Relaxed structures from a DFT study of BEt3 adsorbed on hydroxylated α-Al2O3(0001), with 15.3 bridging OH per nm²

They can include metastable forms and reference structures, such as a clean host or a free molecule. Learned potentials proposed many of the starting structures, and made any amorphous part.

The free adsorbate (BC6H15), relaxed in r2SCAN+rVV10:
22
BC6H15
B 0.316 0.009 0.251
C -1.614 -1.336 1.11
C -0.453 -0.418 1.553
H -2.2 -1.675 1.966
H -2.296 -0.821 0.429
H -1.243 -2.223 0.592
H -0.871 0.432 2.1
H 0.184 -0.976 2.247
C -1.248 2.14 -0.074
C -0.165 1.218 -0.629
H -1.527 2.92 -0.785
H -0.914 2.636 0.84
H -2.156 1.588 0.178
H 0.717 1.803 -0.923
H -0.492 0.783 -1.587
C 2.078 -0.712 -1.624
C 1.548 -0.857 -0.199
H 2.353 0.321 -1.847
H 2.962 -1.329 -1.798
H 1.325 -1.008 -2.357
H 2.339 -0.583 0.52
H 1.358 -1.912 0.036

A slab (Al49BC6H36O84), relaxed in r2SCAN+rVV10 with the first 35 atoms held:
176
Lattice="12.5758 0 0 -6.2879 10.891 0 0 0 28" pbc="T T F"
Al 0.001 0 5
Al 8.085 1.556 5
Al 3.594 3.112 5
Al -0.897 4.668 5
Al 7.187 6.224 5
Al 2.696 7.78 5
Al -1.796 9.335 5
O 11.002 0.59 5.137
O 1.299 1.069 5.137
O 3.871 1.453 5.137
O 6.511 2.146 5.137
O 9.383 2.625 5.137
O -0.621 3.009 5.137
O 2.019 3.702 5.137
O 4.892 4.181 5.137
O 7.464 4.565 5.137
O -2.472 5.258 5.137
O 0.401 5.737 5.137
O 2.972 6.121 5.137
O 5.612 6.814 5.137
O -4.091 7.293 5.137
O -1.519 7.677 5.137
O 1.121 8.369 5.137
O 3.994 8.848 5.137
O 6.565 9.233 5.137
O -3.37 9.925 5.137
O -0.498 10.404 5.137
O 2.074 10.789 5.137
Al 5.391 1.038 6.002
Al 0.899 2.594 6.002
Al 8.984 4.149 6.002
Al 4.492 5.705 6.002
Al 0.001 7.261 6.002
Al -4.49 8.817 6.002
Al 3.594 10.373 6.002
Al 2.695 0.519 6.281
Al 10.78 2.075 6.281
Al 6.289 3.631 6.281
Al 1.797 5.187 6.281
Al -2.694 6.742 6.281
Al 5.391 8.299 6.281
Al 0.899 9.854 6.281
O 4.275 0.066 7.28
O 6.789 0.559 7.278
O 9.597 0.933 7.28
O -0.216 1.621 7.281
O 2.297 2.115 7.278
O 5.107 2.489 7.279
O 7.868 3.177 7.282
O 10.381 3.671 7.278
O 0.615 4.045 7.279
O 3.377 4.733 7.28
O 5.891 5.226 7.278
O 8.7 5.6 7.28
O -1.115 6.289 7.281
O 1.399 6.783 7.278
O 4.208 7.156 7.279
O 6.97 7.845 7.281
O -3.093 8.338 7.277
O -0.283 8.712 7.279
O 2.478 9.4 7.281
O 4.992 9.894 7.279
O -4.775 10.268 7.279
Al 3.594 3.11 8.15
Al -1.796 9.335 8.149
Al 8.086 1.555 8.152
Al -0.898 4.666 8.151
Al 7.188 6.222 8.152
Al 2.696 7.778 8.15
Al -6.287 10.89 8.152
Al 5.387 1.038 8.611
Al 0.895 2.593 8.611
Al 8.981 4.15 8.613
Al 4.491 5.705 8.61
Al -0.004 7.263 8.611
Al -4.495 8.817 8.612
Al 3.59 10.373 8.612
O 8.359 0.12 9.466
O 11.185 0.478 9.469
O 1.111 0.965 9.467
O 3.868 1.676 9.464
O 6.694 2.033 9.469
O 9.197 2.52 9.468
O -0.624 3.232 9.461
O 2.205 3.589 9.464
O 4.706 4.076 9.466
O 7.463 4.788 9.466
O -2.288 5.146 9.471
O 0.213 5.633 9.465
O 2.97 6.343 9.46
O 5.798 6.701 9.466
O 8.299 7.188 9.467
O -1.524 7.899 9.462
O 1.303 8.255 9.472
O 3.806 8.743 9.465
O 6.563 9.456 9.464
O -3.188 9.815 9.466
O -0.685 10.3 9.464
Al 2.694 0.518 10.388
Al 10.781 2.074 10.388
Al 6.29 3.629 10.388
Al 1.797 5.184 10.378
Al -2.694 6.741 10.391
Al 5.391 8.296 10.387
Al 0.897 9.852 10.389
Al 12.552 0.019 10.725
Al 8.062 1.576 10.724
Al 3.573 3.129 10.72
Al -0.918 4.687 10.723
Al 7.165 6.244 10.723
Al 2.675 7.798 10.721
Al -1.821 9.356 10.716
O 6.937 0.442 11.612
H 4.821 0.6 11.649
O 9.604 1.1 11.57
O -0.423 1.541 11.63
O 2.447 2.002 11.613
H 0.332 2.155 11.648
O 5.113 2.655 11.568
O 7.661 3.097 11.63
O -2.04 3.556 11.614
O 0.628 4.207 11.552
O 3.178 4.656 11.624
O 6.039 5.111 11.612
H 3.937 5.265 11.632
O 8.706 5.768 11.572
O -1.317 6.21 11.631
O 1.56 6.662 11.621
H -0.566 6.828 11.648
O 4.219 7.319 11.56
O 6.763 7.765 11.629
O -2.948 8.226 11.605
O -0.281 8.88 11.563
O 2.276 9.322 11.629
O 5.136 9.778 11.608
H 3.028 9.939 11.641
O -4.77 10.436 11.569
O -2.22 10.875 11.628
H 8.414 3.713 11.653
H 7.515 8.381 11.651
H 7.326 0.158 12.443
H 2.839 1.716 12.441
H -1.642 3.27 12.44
H 6.434 4.826 12.439
H 2.005 6.329 12.406
H 5.51 9.494 12.446
H 9.772 1.359 12.476
H 5.282 2.908 12.475
H 0.809 4.419 12.467
H 8.873 6.031 12.477
H 4.394 7.567 12.467
H -2.572 7.971 12.451
H -0.161 9.154 12.472
H -4.604 10.691 12.476
H 1.125 8.699 13.904
H 3.464 8.777 13.928
H 2.205 4.132 13.975
H 0.01 5.526 14.007
H -1.152 7.484 13.97
H 3.425 6.175 14.064
H -1.258 9.136 14.599
H 4.886 8.07 14.718
H 0.873 3.295 14.773
C 1.52 4.175 14.828
C 0.72 5.48 14.85
C -0.809 8.152 14.765
C 0.719 8.202 14.801
C 3.8 8.192 14.789
B 1.503 6.844 14.853
C 3.077 6.847 14.864
H 1.066 8.85 15.618
H 2.131 4.073 15.728
H 0.044 5.493 15.719
H -1.216 7.767 15.703
H 3.605 8.8 15.675
H 3.386 6.3 15.768

A slab (Al49BC6H36O84), relaxed in r2SCAN+rVV10 with the first 35 atoms held:
176
Lattice="12.5758 0 0 -6.2879 10.891 0 0 0 28" pbc="T T F"
Al 0.001 0 5
Al 8.085 1.556 5
Al 3.594 3.112 5
Al -0.897 4.668 5
Al 7.187 6.224 5
Al 2.696 7.78 5
Al -1.796 9.335 5
O 11.002 0.59 5.137
O 1.299 1.069 5.137
O 3.871 1.453 5.137
O 6.511 2.146 5.137
O 9.383 2.625 5.137
O -0.621 3.009 5.137
O 2.019 3.702 5.137
O 4.892 4.181 5.137
O 7.464 4.565 5.137
O -2.472 5.258 5.137
O 0.401 5.737 5.137
O 2.972 6.121 5.137
O 5.612 6.814 5.137
O -4.091 7.293 5.137
O -1.519 7.677 5.137
O 1.121 8.369 5.137
O 3.994 8.848 5.137
O 6.565 9.233 5.137
O -3.37 9.925 5.137
O -0.498 10.404 5.137
O 2.074 10.789 5.137
Al 5.391 1.038 6.002
Al 0.899 2.594 6.002
Al 8.984 4.149 6.002
Al 4.492 5.705 6.002
Al 0.001 7.261 6.002
Al -4.49 8.817 6.002
Al 3.594 10.373 6.002
Al 2.696 0.519 6.281
Al 10.78 2.075 6.281
Al 6.289 3.631 6.281
Al 1.797 5.187 6.281
Al -2.694 6.742 6.281
Al 5.391 8.298 6.281
Al 0.899 9.854 6.281
O 4.275 0.066 7.28
O 6.789 0.559 7.278
O 9.598 0.933 7.279
O -0.216 1.621 7.281
O 2.297 2.115 7.279
O 5.106 2.489 7.279
O 7.868 3.177 7.28
O 10.382 3.671 7.278
O 0.615 4.045 7.279
O 3.377 4.733 7.281
O 5.89 5.226 7.278
O 8.699 5.6 7.279
O -1.114 6.289 7.28
O 1.399 6.782 7.279
O 4.208 7.156 7.279
O 6.97 7.844 7.28
O -3.092 8.338 7.278
O -0.283 8.712 7.279
O 2.478 9.401 7.281
O 4.992 9.895 7.278
O -4.774 10.268 7.278
Al 8.086 1.555 8.149
Al 3.594 3.11 8.152
Al -0.897 4.666 8.15
Al 7.187 6.222 8.151
Al 2.696 7.778 8.151
Al -1.795 9.334 8.151
Al -6.286 10.889 8.15
Al 5.386 1.038 8.611
Al 0.896 2.594 8.612
Al 8.98 4.151 8.611
Al 4.489 5.706 8.612
Al -0.003 7.261 8.612
Al -4.493 8.817 8.611
Al 3.591 10.373 8.611
O 8.361 0.121 9.464
O 11.184 0.479 9.469
O 1.112 0.964 9.467
O 3.868 1.676 9.465
O 6.693 2.035 9.466
O 9.196 2.521 9.465
O -0.623 3.232 9.464
O 2.202 3.589 9.469
O 4.704 4.076 9.467
O 7.461 4.787 9.465
O -2.288 5.147 9.466
O 0.214 5.632 9.467
O 2.97 6.344 9.465
O 5.796 6.7 9.468
O 8.298 7.187 9.467
O -1.521 7.899 9.465
O 1.303 8.257 9.469
O 3.807 8.742 9.464
O 6.564 9.456 9.46
O -3.187 9.812 9.468
O -0.686 10.298 9.464
Al 2.696 0.517 10.388
Al 10.78 2.073 10.388
Al 6.287 3.629 10.386
Al 1.798 5.186 10.389
Al -2.694 6.74 10.388
Al 5.392 8.297 10.384
Al 0.896 9.852 10.386
Al 12.555 0.019 10.72
Al 8.061 1.574 10.718
Al 3.569 3.131 10.723
Al -0.919 4.689 10.72
Al 7.164 6.243 10.723
Al 2.675 7.8 10.722
Al -1.819 9.354 10.722
O 6.931 0.444 11.598
H 4.822 0.598 11.65
O 9.598 1.106 11.581
O -0.423 1.539 11.63
O 2.445 1.998 11.61
O 5.111 2.656 11.57
O 7.663 3.097 11.628
O -2.049 3.558 11.6
H 8.412 3.717 11.633
O 0.62 4.211 11.569
O 3.17 4.653 11.63
O 6.039 5.11 11.611
H 3.922 5.268 11.65
O 8.705 5.764 11.569
O -1.322 6.207 11.63
O 1.55 6.669 11.613
O 4.215 7.322 11.569
O 6.762 7.764 11.629
O -2.944 8.221 11.611
O -0.279 8.882 11.574
O 2.278 9.326 11.622
O 5.141 9.775 11.598
H 3.026 9.947 11.632
O -4.769 10.431 11.565
O -2.22 10.875 11.629
H 0.329 2.156 11.652
H -0.571 6.824 11.656
H 7.515 8.379 11.652
H 7.302 0.161 12.437
H 2.836 1.711 12.439
H 6.434 4.827 12.439
H 1.945 6.383 12.439
H -2.55 7.938 12.439
H 5.533 9.496 12.429
H 9.744 1.445 12.465
H 5.273 2.921 12.475
H -1.684 3.304 12.451
H 0.785 4.47 12.476
H 8.877 6.013 12.476
H 4.393 7.573 12.475
H -0.133 9.161 12.478
H -4.596 10.664 12.477
H 8.911 3.273 13.948
H 3.731 9.642 13.858
H 1.346 9.516 13.982
H 7.652 1.243 14.146
H 11.096 1.882 14.051
H 5.989 10.842 14.073
H 6.064 9.167 14.64
C 9.555 3.224 14.829
H 10.203 4.105 14.81
C 0.992 10.099 14.839
C 4.083 10.093 14.801
C 5.61 10.146 14.826
H -0.091 10.224 14.751
C 8.007 0.551 14.927
B 9.578 0.554 14.88
C 10.357 1.922 14.868
H 3.704 9.399 15.564
H 8.909 3.315 15.705
H 1.176 9.49 15.727
H 7.713 1.081 15.846
H 11.009 1.905 15.757
H 5.981 10.492 15.794

A slab (Al49BC6H36O84), relaxed in r2SCAN+rVV10 with the first 35 atoms held:
176
Lattice="12.5758 0 0 -6.2879 10.891 0 0 0 28" pbc="T T F"
Al 0.001 0 5
Al 8.085 1.556 5
Al 3.594 3.112 5
Al -0.897 4.668 5
Al 7.187 6.224 5
Al 2.696 7.78 5
Al -1.796 9.335 5
O 11.002 0.59 5.137
O 1.299 1.069 5.137
O 3.871 1.453 5.137
O 6.511 2.146 5.137
O 9.383 2.625 5.137
O -0.621 3.009 5.137
O 2.019 3.702 5.137
O 4.892 4.181 5.137
O 7.464 4.565 5.137
O -2.472 5.258 5.137
O 0.401 5.737 5.137
O 2.972 6.121 5.137
O 5.612 6.814 5.137
O -4.091 7.293 5.137
O -1.519 7.677 5.137
O 1.121 8.369 5.137
O 3.994 8.848 5.137
O 6.565 9.233 5.137
O -3.37 9.925 5.137
O -0.498 10.404 5.137
O 2.074 10.789 5.137
Al 5.391 1.038 6.002
Al 0.899 2.594 6.002
Al 8.984 4.149 6.002
Al 4.492 5.705 6.002
Al 0.001 7.261 6.002
Al -4.49 8.817 6.002
Al 3.594 10.373 6.002
Al 2.696 0.519 6.281
Al 10.78 2.075 6.281
Al 6.289 3.631 6.281
Al 1.797 5.187 6.281
Al -2.694 6.742 6.281
Al 5.39 8.299 6.281
Al 0.898 9.854 6.28
O 4.275 0.065 7.281
O 6.789 0.559 7.278
O 9.598 0.933 7.279
O -0.216 1.621 7.281
O 2.297 2.115 7.278
O 5.106 2.489 7.278
O 7.869 3.177 7.28
O 10.382 3.671 7.278
O 0.615 4.044 7.279
O 3.376 4.733 7.28
O 5.89 5.228 7.278
O 8.7 5.6 7.278
O -1.114 6.289 7.28
O 1.399 6.783 7.278
O 4.208 7.157 7.279
O 6.969 7.844 7.282
O -3.093 8.338 7.278
O -0.284 8.712 7.279
O 2.479 9.401 7.279
O 4.992 9.895 7.278
O -4.775 10.268 7.279
Al 3.594 3.111 8.149
Al 2.696 7.779 8.149
Al 8.086 1.554 8.15
Al -0.897 4.666 8.151
Al 7.188 6.221 8.151
Al -1.796 9.333 8.151
Al -6.286 10.889 8.152
Al 5.387 1.037 8.611
Al 0.896 2.594 8.612
Al 8.981 4.15 8.611
Al 4.488 5.707 8.611
Al -0.003 7.261 8.612
Al -4.495 8.817 8.612
Al 3.591 10.374 8.611
O 8.359 0.12 9.464
O 11.186 0.477 9.469
O 1.112 0.965 9.467
O 3.868 1.676 9.461
O 6.695 2.032 9.466
O 9.197 2.52 9.466
O -0.622 3.232 9.465
O 2.202 3.589 9.47
O 4.705 4.076 9.462
O 7.46 4.788 9.459
O -2.287 5.145 9.466
O 0.214 5.631 9.466
O 2.97 6.345 9.465
O 5.792 6.701 9.473
O 8.297 7.186 9.466
O -1.522 7.899 9.464
O 1.304 8.259 9.465
O 3.807 8.745 9.465
O 6.563 9.455 9.465
O -3.188 9.812 9.467
O -0.685 10.3 9.466
Al 2.696 0.517 10.386
Al 10.781 2.073 10.387
Al 6.289 3.629 10.379
Al 1.797 5.186 10.392
Al -2.694 6.74 10.389
Al 5.39 8.297 10.39
Al 0.897 9.853 10.387
Al 12.555 0.021 10.723
Al 8.063 1.574 10.721
Al 3.572 3.13 10.719
Al -0.92 4.688 10.722
Al 7.164 6.243 10.723
Al 2.669 7.8 10.716
Al -1.82 9.353 10.723
O 6.939 0.445 11.615
O 9.604 1.097 11.567
O -0.423 1.542 11.629
O 2.455 1.997 11.616
O 5.117 2.656 11.558
O 7.666 3.098 11.623
O -2.046 3.555 11.611
H 8.421 3.712 11.641
O 0.62 4.212 11.574
O 3.173 4.652 11.625
O 6.044 5.106 11.61
O 8.708 5.762 11.559
O -1.321 6.208 11.629
O 1.542 6.67 11.602
H -0.568 6.823 11.65
O 4.206 7.334 11.58
O 6.763 7.762 11.632
O -2.947 8.221 11.608
O -0.278 8.88 11.569
O 2.271 9.32 11.628
O 5.146 9.778 11.616
H 3.022 9.937 11.648
O -4.768 10.436 11.569
O -2.22 10.875 11.627
H 4.822 0.597 11.65
H 0.329 2.158 11.656
H 3.92 5.273 11.651
H 7.519 8.373 11.654
H 7.343 0.152 12.436
H 2.864 1.695 12.432
H -1.648 3.269 12.437
H 6.459 4.807 12.423
H -2.567 7.936 12.441
H 5.556 9.492 12.436
H 9.774 1.353 12.473
H 5.274 2.913 12.466
H 0.773 4.49 12.477
H 8.878 5.98 12.475
H 1.914 6.419 12.452
H 4.323 7.674 12.467
H -0.115 9.139 12.475
H -4.601 10.7 12.474
H 4.848 6.139 13.766
H 3.441 3.255 13.916
H 6.865 3.455 14.002
H 5.328 1.498 14.06
H 2.455 5.337 14.125
H 7.263 6.042 14.063
H 2.668 7.032 14.599
H 8.57 5.057 14.742
C 4.474 5.801 14.748
H 3.85 0.937 14.82
C 4.061 3.117 14.818
C 6.602 4.111 14.85
B 5.045 4.342 14.837
C 2.964 6.003 14.827
C 4.631 1.699 14.878
C 7.519 5.336 14.86
H 4.996 6.458 15.456
H 3.332 3.265 15.628
H 6.825 3.464 15.711
H 5.178 1.533 15.81
H 2.578 5.772 15.823
H 7.432 5.888 15.799

A slab (Al49BC6H36O84), relaxed in r2SCAN+rVV10 with the first 35 atoms held:
176
Lattice="12.5758 0 0 -6.2879 10.891 0 0 0 28" pbc="T T F"
Al 0.001 0 5
Al 8.085 1.556 5
Al 3.594 3.112 5
Al -0.897 4.668 5
Al 7.187 6.224 5
Al 2.696 7.78 5
Al -1.796 9.335 5
O 11.002 0.59 5.137
O 1.299 1.069 5.137
O 3.871 1.453 5.137
O 6.511 2.146 5.137
O 9.383 2.625 5.137
O -0.621 3.009 5.137
O 2.019 3.702 5.137
O 4.892 4.181 5.137
O 7.464 4.565 5.137
O -2.472 5.258 5.137
O 0.401 5.737 5.137
O 2.972 6.121 5.137
O 5.612 6.814 5.137
O -4.091 7.293 5.137
O -1.519 7.677 5.137
O 1.121 8.369 5.137
O 3.994 8.848 5.137
O 6.565 9.233 5.137
O -3.37 9.925 5.137
O -0.498 10.404 5.137
O 2.074 10.789 5.137
Al 5.391 1.038 6.002
Al 0.899 2.594 6.002
Al 8.984 4.149 6.002
Al 4.492 5.705 6.002
Al 0.001 7.261 6.002
Al -4.49 8.817 6.002
Al 3.594 10.373 6.002
Al 2.696 0.519 6.281
Al 10.78 2.075 6.281
Al 6.289 3.631 6.281
Al 1.797 5.187 6.281
Al -2.694 6.742 6.281
Al 5.391 8.299 6.281
Al 0.899 9.854 6.28
O 4.275 0.066 7.28
O 6.788 0.56 7.278
O 9.598 0.933 7.278
O -0.216 1.621 7.281
O 2.297 2.115 7.277
O 5.107 2.489 7.279
O 7.868 3.177 7.281
O 10.382 3.671 7.278
O 0.614 4.045 7.279
O 3.377 4.734 7.28
O 5.891 5.227 7.278
O 8.699 5.601 7.28
O -1.115 6.289 7.281
O 1.399 6.782 7.278
O 4.208 7.156 7.28
O 6.97 7.845 7.281
O -3.093 8.339 7.278
O -0.283 8.712 7.279
O 2.479 9.4 7.28
O 4.993 9.894 7.278
O -4.774 10.268 7.279
Al 3.594 3.111 8.149
Al 2.696 7.778 8.15
Al 8.086 1.554 8.15
Al -0.897 4.666 8.152
Al 7.188 6.222 8.152
Al -1.796 9.334 8.151
Al -6.286 10.89 8.152
Al 5.386 1.039 8.611
Al 0.895 2.594 8.612
Al 8.98 4.15 8.612
Al 4.489 5.706 8.611
Al -0.003 7.261 8.611
Al -4.493 8.818 8.613
Al 3.593 10.373 8.61
O 8.36 0.119 9.46
O 11.188 0.477 9.466
O 1.113 0.964 9.467
O 3.867 1.676 9.462
O 6.693 2.032 9.472
O 9.196 2.52 9.464
O -0.623 3.233 9.464
O 2.202 3.592 9.466
O 4.705 4.077 9.464
O 7.461 4.788 9.466
O -2.289 5.145 9.469
O 0.213 5.633 9.468
O 2.97 6.344 9.464
O 5.796 6.701 9.469
O 8.298 7.188 9.468
O -1.523 7.9 9.461
O 1.307 8.257 9.465
O 3.808 8.744 9.466
O 6.564 9.456 9.465
O -3.187 9.813 9.47
O -0.685 10.301 9.465
Al 2.696 0.518 10.39
Al 10.781 2.072 10.386
Al 6.287 3.629 10.388
Al 1.796 5.185 10.388
Al -2.693 6.742 10.388
Al 5.392 8.297 10.388
Al 0.898 9.852 10.378
Al 12.555 0.021 10.723
Al 8.065 1.574 10.722
Al 3.569 3.132 10.716
Al -0.922 4.686 10.725
Al 7.164 6.243 10.725
Al 2.674 7.798 10.72
Al -1.817 9.355 10.723
O 6.949 0.439 11.619
H 4.822 0.606 11.649
O 9.61 1.095 11.557
O -0.423 1.542 11.629
O 2.442 2.002 11.604
O 5.109 2.658 11.563
O 7.667 3.098 11.628
O -2.049 3.554 11.608
H 8.419 3.715 11.641
O 0.621 4.212 11.569
O 3.17 4.652 11.628
O 6.039 5.11 11.613
H 3.923 5.267 11.649
O 8.706 5.768 11.57
O -1.321 6.209 11.63
O 1.549 6.669 11.613
H -0.567 6.823 11.648
O 4.215 7.322 11.568
O 6.763 7.765 11.63
O -2.939 8.224 11.614
O -0.271 8.876 11.552
O 2.279 9.324 11.625
O 5.141 9.779 11.611
H 3.037 9.933 11.633
O -4.768 10.435 11.571
O -2.216 10.878 11.631
H 0.329 2.157 11.65
H 7.516 8.379 11.652
H 7.39 0.104 12.405
H 2.819 1.743 12.448
H -1.673 3.268 12.445
H 6.428 4.826 12.444
H 1.942 6.382 12.44
H -2.542 7.938 12.44
H 5.537 9.494 12.439
H 9.787 1.339 12.465
H 5.231 2.932 12.471
H 0.787 4.466 12.476
H 8.874 6.026 12.476
H 4.384 7.578 12.474
H -0.095 9.088 12.468
H -4.601 10.696 12.476
H 6.622 2.516 13.861
H 4.283 1.437 14.043
H 8.968 2.526 13.964
H 1.22 8.813 14.009
H -0.901 10.321 13.975
H 2.519 10.808 14.029
H 4.294 3.11 14.619
H 10.37 1.717 14.69
C 8.501 0.588 14.848
B 6.928 0.671 14.844
C 9.295 1.894 14.795
C 4.694 2.108 14.804
C 6.221 2.07 14.788
H -0.181 8.053 14.766
C 0.511 8.896 14.839
C -0.216 10.243 14.836
H 6.633 2.722 15.571
H 8.788 0.005 15.736
H 9.155 2.481 15.706
H -0.912 10.299 15.688
H 4.298 1.776 15.766
H 1.089 8.763 15.757

A slab (Al49BC6H36O84), relaxed in r2SCAN+rVV10 with the first 35 atoms held:
176
Lattice="12.5758 0 0 -6.2879 10.891 0 0 0 28" pbc="T T F"
Al 0.001 0 5
Al 8.085 1.556 5
Al 3.594 3.112 5
Al -0.897 4.668 5
Al 7.187 6.224 5
Al 2.696 7.78 5
Al -1.796 9.335 5
O 11.002 0.59 5.137
O 1.299 1.069 5.137
O 3.871 1.453 5.137
O 6.511 2.146 5.137
O 9.383 2.625 5.137
O -0.621 3.009 5.137
O 2.019 3.702 5.137
O 4.892 4.181 5.137
O 7.464 4.565 5.137
O -2.472 5.258 5.137
O 0.401 5.737 5.137
O 2.972 6.121 5.137
O 5.612 6.814 5.137
O -4.091 7.293 5.137
O -1.519 7.677 5.137
O 1.121 8.369 5.137
O 3.994 8.848 5.137
O 6.565 9.233 5.137
O -3.37 9.925 5.137
O -0.498 10.404 5.137
O 2.074 10.789 5.137
Al 5.391 1.038 6.002
Al 0.899 2.594 6.002
Al 8.984 4.149 6.002
Al 4.492 5.705 6.002
Al 0.001 7.261 6.002
Al -4.49 8.817 6.002
Al 3.594 10.373 6.002
Al 2.697 0.519 6.281
Al 10.778 2.075 6.278
Al 6.289 3.631 6.282
Al 1.798 5.188 6.279
Al -2.695 6.743 6.284
Al 5.39 8.297 6.28
Al 0.9 9.853 6.281
O 4.277 0.061 7.289
O 6.786 0.554 7.283
O 9.596 0.932 7.275
O -0.221 1.623 7.271
O 2.299 2.115 7.276
O 5.104 2.485 7.281
O 7.868 3.176 7.279
O 10.381 3.672 7.276
O 0.613 4.046 7.278
O 3.376 4.731 7.277
O 5.891 5.225 7.277
O 8.7 5.602 7.278
O -1.114 6.292 7.28
O 1.399 6.78 7.274
O 4.21 7.154 7.277
O 6.972 7.845 7.279
O -3.093 8.348 7.292
O -0.281 8.717 7.287
O 2.481 9.398 7.277
O 4.991 9.893 7.272
O -4.768 10.27 7.286
Al 12.568 -0.001 8.139
Al 3.594 3.113 8.147
Al 2.698 7.773 8.149
Al 8.088 1.554 8.151
Al -0.903 4.671 8.152
Al 7.189 6.224 8.153
Al -1.788 9.333 8.17
Al 5.393 1.036 8.616
Al 0.884 2.61 8.597
Al 8.981 4.149 8.612
Al 4.493 5.701 8.612
Al 0 7.26 8.615
Al -4.489 8.819 8.619
Al 3.588 10.366 8.609
O 1.084 0.976 9.431
O 8.36 0.115 9.457
O 11.178 0.474 9.461
O 3.868 1.647 9.473
O 6.699 2.031 9.463
O 9.198 2.516 9.461
O -0.627 3.234 9.458
O 2.207 3.576 9.465
O 4.706 4.063 9.456
O 7.464 4.788 9.461
O -2.287 5.146 9.464
O 0.219 5.628 9.466
O 2.975 6.334 9.462
O 5.8 6.697 9.466
O 8.302 7.192 9.469
O -1.526 7.904 9.459
O 1.32 8.251 9.451
O 3.814 8.737 9.463
O 6.559 9.456 9.45
O -3.165 9.839 9.516
O -0.702 10.316 9.514
Al 2.623 0.544 10.315
Al 10.777 2.073 10.385
Al 6.295 3.626 10.389
Al 1.805 5.174 10.39
Al -2.689 6.738 10.391
Al 5.395 8.29 10.387
Al 0.915 9.839 10.385
Al 12.536 0.013 10.71
Al 8.065 1.568 10.721
Al 3.585 3.117 10.721
Al -0.916 4.684 10.723
Al 7.168 6.238 10.727
Al 2.682 7.787 10.72
Al -1.796 9.347 10.774
O 5.126 2.652 11.544
O -0.228 8.822 11.506
O -4.751 10.443 11.49
O 6.946 0.425 11.601
O 9.608 1.095 11.561
O -0.421 1.538 11.611
O 2.484 1.946 11.579
H 0.321 2.165 11.637
O 7.668 3.092 11.618
O -2.046 3.554 11.603
H 8.424 3.703 11.648
O 0.627 4.193 11.563
O 3.173 4.631 11.626
O 6.039 5.107 11.604
O 8.71 5.765 11.565
O -1.316 6.204 11.623
O 1.56 6.652 11.607
H -0.568 6.825 11.64
O 4.224 7.315 11.565
O 6.769 7.766 11.621
O -2.94 8.216 11.609
H 7.525 8.377 11.632
O 2.286 9.31 11.621
O 5.148 9.774 11.612
H 3.929 5.242 11.66
H 3.041 9.922 11.651
H 4.95 0.505 11.877
O -2.085 10.775 12.012
H 7.312 0.132 12.44
H 2.833 1.67 12.432
H -1.677 3.277 12.445
H 6.402 4.82 12.446
H 1.941 6.379 12.444
H -0.038 8.963 12.434
H 5.536 9.503 12.448
H -4.596 10.64 12.414
H 9.773 1.328 12.474
H 5.266 2.869 12.465
H 0.796 4.441 12.472
H 8.883 5.991 12.478
H 4.389 7.564 12.473
H -2.608 7.953 12.471
H 6.391 1.784 13.523
H -4.03 9.365 13.596
H 1.237 0.95 13.7
B -2.183 10.685 13.8
H 3.813 2.073 13.919
H -1.233 8.608 13.871
H -0.055 9.919 13.919
C -3.664 10.168 14.247
C -1.052 9.615 14.275
C 4.42 1.28 14.383
C 1.503 0.296 14.537
C 5.874 1.759 14.484
H -5.711 10.692 14.845
H 5.945 2.761 14.921
H 6.458 1.098 15.13
H -3.493 9.654 15.2
H 1.796 0.96 15.351
H 4.023 1.253 15.407
C -0.941 9.464 15.799
H -0.093 8.835 16.083
H -1.836 9.003 16.221
H -0.814 10.428 16.295

The free adsorbate (BC6H15), relaxed in r2SCAN+rVV10:
22
BC6H15
B 0.001 0 -0.006
C -2.243 1.442 -0.009
C -0.717 1.397 -0.053
H -2.624 2.463 -0.064
H -2.683 0.884 -0.837
H -2.627 1 0.913
H -0.351 1.902 -0.96
H -0.296 2.018 0.75
C 2.37 1.224 -0.006
C 1.57 -0.076 0.005
H 3.447 1.041 -0.006
H 2.144 1.838 0.868
H 2.141 1.826 -0.887
H 1.86 -0.693 0.869
H 1.865 -0.708 -0.846
C -0.128 -2.664 0.057
C -0.851 -1.32 0.012
H 0.496 -2.751 0.949
H -0.825 -3.504 0.065
H 0.529 -2.794 -0.805
H -1.557 -1.242 0.851
H -1.519 -1.281 -0.862
